Relaxed structures: RaAg2SnS4

One point defect at a time was put into RaAg2SnS4: S vacancy; Sn-on-S antisite; Sn vacancy. The perfect cell has 32 atoms. Its lattice was held, and the atoms relaxed.

RaAg2SnS4 (I222), relaxed in r2SCAN:
{"group": "I222", "cell": {"a": 6.83, "b": 7.368, "c": 8.397}, "sites": [["Ag", "4i", 0, 0, 0.3183], ["Ra", "2b", 0, 0.5, 0.5], ["S", "8k", 0.2035, 0.3128, 0.1673], ["Sn", "2d", 0, 0.5, 0]]}

RaAg2SnS4 (I222), relaxed in PBEsol:
{"group": "I222", "cell": {"a": 6.733, "b": 7.233, "c": 8.281}, "sites": [["Ag", "4i", 0, 0, 0.318], ["Ra", "2b", 0, 0.5, 0.5], ["S", "8k", 0.2053, 0.309, 0.1709], ["Sn", "2d", 0, 0.5, 0]]}

RaAg2SnS4 (I222), relaxed in r2SCAN+rVV10:
{"group": "I222", "cell": {"a": 6.824, "b": 7.268, "c": 8.279}, "sites": [["Ag", "4i", 0, 0, 0.317], ["Ra", "2b", 0, 0.5, 0.5], ["S", "8k", 0.2031, 0.3092, 0.1681], ["Sn", "2d", 0, 0.5, 0]]}

A neutral S vacancy in RaAg2SnS4 (I222), 32-atom cell, relaxed in r2SCAN:
31
Lattice="-6.8297 -7.3683 0 -6.8297 7.3683 0 -6.8297 0 -8.3974" pbc="T T T"
Sn -13.662 3.686 -8.34
Sn -13.243 -3.802 -8.134
S -8.339 -2.387 -6.974
S -14.947 -2.325 -6.99
Ag -10.628 -3.706 -6.92
S -12.248 2.321 -6.944
Ag -10.152 3.659 -6.899
Ag -13.834 -0.029 -5.85
Ag -6.99 -0.197 -5.743
S -15.859 1.532 -5.723
S -11.677 6.055 -5.687
S -11.681 -1.38 -5.646
S -8.834 1.376 -5.607
Sn -10.312 -7.281 -4.276
Sn -10.243 -0.042 -4.24
Ra -6.816 -3.726 -4.12
Ra -6.901 3.743 -4.134
S -8.86 6.093 -2.905
S -8.834 -1.412 -2.839
S -11.594 1.334 -2.801
S -4.82 1.453 -2.818
Ag -13.712 0.127 -2.686
Ag -6.766 -0.072 -2.641
Ag -10.11 -3.696 -1.46
Ag -10.222 3.768 -1.525
S -12.231 -2.361 -1.368
S -5.421 -2.245 -1.428
S -8.242 2.342 -1.378
S -8.042 -5.039 -1.215
Ra -10.135 -0.107 -0.055
Ra -3.382 0.04 -0.052

A neutral S vacancy in RaAg2SnS4 (I222), 32-atom cell, relaxed in PBEsol:
31
Lattice="-6.7325 -7.2325 0 -6.7325 7.2325 0 -6.7325 0 -8.2811" pbc="T T T"
Sn -13.461 3.615 -8.219
Sn -13.031 -3.732 -8.02
S -14.735 -2.261 -6.872
Ag -10.476 -3.628 -6.818
S -8.24 -2.328 -6.841
S -12.052 2.248 -6.815
Ag -10.001 3.59 -6.805
Ag -13.662 -0.016 -5.767
Ag -6.907 -0.205 -5.66
S -15.637 1.546 -5.667
S -11.547 -1.371 -5.608
S -8.694 1.389 -5.561
S -11.528 5.913 -5.637
Sn -10.17 -7.151 -4.215
Sn -10.096 -0.045 -4.186
Ra -13.447 3.565 -4.063
Ra -6.795 3.666 -4.082
S -8.685 -1.413 -2.77
S -8.725 5.944 -2.834
S -11.447 1.327 -2.726
S -4.753 1.457 -2.74
Ag -6.663 -0.063 -2.602
Ag -13.522 0.115 -2.649
Ag -9.961 -3.624 -1.451
Ag -10.083 3.688 -1.503
S -12.037 -2.296 -1.378
S -5.336 -2.176 -1.444
S -8.136 2.272 -1.385
S -7.933 -4.963 -1.214
Ra -3.326 0.038 -0.053
Ra -9.994 -0.101 -0.046

A neutral S vacancy in RaAg2SnS4 (I222), 32-atom cell, relaxed in r2SCAN+rVV10:
31
Lattice="-6.824 -7.2676 0 -6.824 7.2676 0 -6.824 0 -8.2793" pbc="T T T"
Sn -13.652 3.635 -8.225
Sn -13.227 -3.769 -8.013
S -14.934 -2.267 -6.911
S -8.332 -2.341 -6.868
Ag -10.624 -3.704 -6.783
S -12.242 2.258 -6.839
Ag -10.153 3.623 -6.791
Ag -13.817 -0.01 -5.81
Ag -6.975 -0.171 -5.676
S -11.662 -1.385 -5.582
S -15.865 1.55 -5.643
S -11.676 5.953 -5.612
S -8.823 1.389 -5.537
Sn -10.304 -7.186 -4.206
Sn -10.228 -0.045 -4.18
Ra -6.817 -3.673 -4.064
Ra -6.875 3.684 -4.097
S -8.851 5.969 -2.864
S -8.828 -1.414 -2.775
S -11.586 1.342 -2.764
S -4.801 1.46 -2.755
Ag -13.693 0.104 -2.619
Ag -6.768 -0.051 -2.547
Ag -10.099 -3.639 -1.471
Ag -10.207 3.712 -1.533
S -12.232 -2.295 -1.36
S -5.417 -2.205 -1.41
S -8.226 2.277 -1.376
S -8.033 -4.999 -1.199
Ra -10.161 -0.075 -0.048
Ra -3.374 0.03 -0.048

A neutral Sn-on-S antisite in RaAg2SnS4 (I222), 32-atom cell, relaxed in r2SCAN:
32
Lattice="-6.8297 -7.3683 0 -6.8297 7.3683 0 -6.8297 0 -8.3974" pbc="T T T"
Sn -13.856 -3.729 -8.356
Sn -13.706 3.752 -8.337
Sn -12.106 -5.506 -7.267
S -12.295 2.296 -7.024
S -8.239 -2.272 -6.883
S -15.112 -2.318 -6.832
Ag -10.315 3.692 -6.83
Ag -10.408 -3.608 -6.49
Ag -6.818 -0.115 -5.985
S -8.712 1.436 -5.726
S -11.568 -1.335 -5.619
Ag -13.604 -0.017 -5.64
S -15.592 1.363 -5.612
S -11.579 5.983 -5.586
Sn -10.163 0.104 -4.287
Sn -17.022 0.038 -4.211
Ra -13.576 3.637 -4.175
Ra -13.674 -3.576 -4.114
S -8.763 -1.383 -3.014
S -4.842 1.396 -2.854
Ag -6.748 -0.076 -2.816
S -11.524 1.387 -2.756
S -8.833 6.065 -2.749
Ag -13.638 0.126 -2.579
S -8.428 -4.927 -1.568
Ag -10.48 -3.69 -1.604
S -8.288 2.43 -1.366
S -5.549 -2.3 -1.33
S -12.347 -2.194 -1.34
Ag -10.448 3.591 -1.168
Ra -9.825 -0.258 -0.182
Ra -3.428 0.011 -0.058

A neutral Sn-on-S antisite in RaAg2SnS4 (I222), 32-atom cell, relaxed in PBEsol:
32
Lattice="-6.7325 -7.2325 0 -6.7325 7.2325 0 -6.7325 0 -8.2811" pbc="T T T"
Sn -13.666 -3.628 -8.229
Sn -13.499 3.676 -8.216
Sn -11.93 -5.435 -7.188
S -12.101 2.205 -6.891
S -14.907 -2.233 -6.663
S -8.115 -2.206 -6.745
Ag -10.15 3.598 -6.724
Ag -10.216 -3.558 -6.402
Ag -6.735 -0.11 -5.87
S -8.581 1.45 -5.689
S -11.414 -1.377 -5.579
Ag -13.41 -0.018 -5.576
S -15.365 1.401 -5.579
S -11.412 5.866 -5.593
Sn -16.779 0.049 -4.176
Sn -10.06 0.131 -4.239
Ra -13.459 -3.533 -4.057
Ra -13.355 3.577 -4.108
S -8.636 -1.377 -2.985
Ag -6.66 -0.071 -2.768
S -4.778 1.388 -2.778
S -8.692 5.924 -2.718
S -11.395 1.367 -2.606
Ag -13.475 0.134 -2.54
S -8.313 -4.851 -1.571
Ag -10.346 -3.634 -1.578
S -8.19 2.376 -1.377
S -5.464 -2.198 -1.336
S -12.16 -2.115 -1.339
Ag -10.35 3.478 -1.125
Ra -9.657 -0.268 -0.195
Ra -3.355 -0.008 -0.058

A neutral Sn-on-S antisite in RaAg2SnS4 (I222), 32-atom cell, relaxed in r2SCAN+rVV10:
32
Lattice="-6.824 -7.2676 0 -6.824 7.2676 0 -6.824 0 -8.2793" pbc="T T T"
Sn -13.848 -3.649 -8.233
Sn -13.687 3.695 -8.229
Sn -12.119 -5.452 -7.193
S -12.283 2.233 -6.925
S -8.235 -2.239 -6.782
S -15.099 -2.256 -6.697
Ag -10.3 3.631 -6.73
Ag -10.388 -3.593 -6.399
Ag -6.824 -0.121 -5.898
S -8.707 1.441 -5.652
Ag -13.585 -0.012 -5.567
S -11.554 -1.347 -5.542
S -15.58 1.372 -5.539
S -11.569 5.886 -5.536
Sn -17.007 0.031 -4.154
Sn -10.168 0.114 -4.222
Ra -13.642 -3.539 -4.065
Ra -13.551 3.589 -4.117
S -8.766 -1.384 -2.979
Ag -6.755 -0.064 -2.758
S -4.833 1.393 -2.807
S -11.525 1.385 -2.68
S -8.836 5.936 -2.705
Ag -13.644 0.119 -2.517
S -8.416 -4.872 -1.55
Ag -10.468 -3.631 -1.593
S -8.271 2.379 -1.376
S -5.549 -2.223 -1.319
S -12.331 -2.13 -1.321
Ag -10.44 3.55 -1.16
Ra -9.809 -0.247 -0.174
Ra -3.415 0.004 -0.05

A neutral Sn vacancy in RaAg2SnS4 (I222), 32-atom cell, spin-polarized, relaxed in r2SCAN:
{"group": "F222", "cell": {"a": 13.659, "b": 14.737, "c": 16.795}, "sites": [["Ag", "16k", 0.007, 0.2447, 0.1633], ["Ag", "16k", 0.2423, 0.0114, 0.0965], ["Ra", "8g", 0, 0, 0.2494], ["Ra", "8h", 0.25, 0.25, 0.0087], ["S", "16k", 0.1014, 0.0935, 0.4153], ["S", "16k", 0.1035, 0.0926, 0.9161], ["S", "16k", 0.1441, 0.1607, 0.665], ["S", "16k", 0.1512, 0.151, 0.1678], ["Sn", "4a", 0, 0, 0], ["Sn", "4b", 0, 0, 0.5], ["Sn", "4d", 0.25, 0.25, 0.75]]}

A neutral Sn vacancy in RaAg2SnS4 (I222), 32-atom cell, spin-polarized, relaxed in PBEsol (doubtful):
{"group": "F222", "cell": {"a": 13.465, "b": 14.465, "c": 16.562}, "sites": [["Ag", "16k", 0.0069, 0.2437, 0.1623], ["Ag", "16k", 0.241, 0.0121, 0.0968], ["Ra", "8g", 0, 0, 0.2483], ["Ra", "8h", 0.25, 0.25, 0.0094], ["S", "16k", 0.1025, 0.0952, 0.4129], ["S", "16k", 0.1038, 0.0949, 0.9136], ["S", "16k", 0.1427, 0.1592, 0.663], ["S", "16k", 0.152, 0.1501, 0.167], ["Sn", "4a", 0, 0, 0], ["Sn", "4b", 0, 0, 0.5], ["Sn", "4d", 0.25, 0.25, 0.75]]}

A neutral Sn vacancy in RaAg2SnS4 (I222), 32-atom cell, spin-polarized, relaxed in r2SCAN+rVV10:
{"group": "F222", "cell": {"a": 13.648, "b": 14.535, "c": 16.559}, "sites": [["Ag", "16k", 0.0084, 0.2463, 0.1627], ["Ag", "16k", 0.243, 0.0093, 0.1019], ["Ra", "8g", 0, 0, 0.2488], ["Ra", "8h", 0.25, 0.25, 0.0097], ["S", "16k", 0.1015, 0.0948, 0.4143], ["S", "16k", 0.103, 0.0948, 0.9153], ["S", "16k", 0.1447, 0.1586, 0.6641], ["S", "16k", 0.1531, 0.1511, 0.1703], ["Sn", "4a", 0, 0, 0], ["Sn", "4b", 0, 0, 0.5], ["Sn", "4d", 0.25, 0.25, 0.75]]}
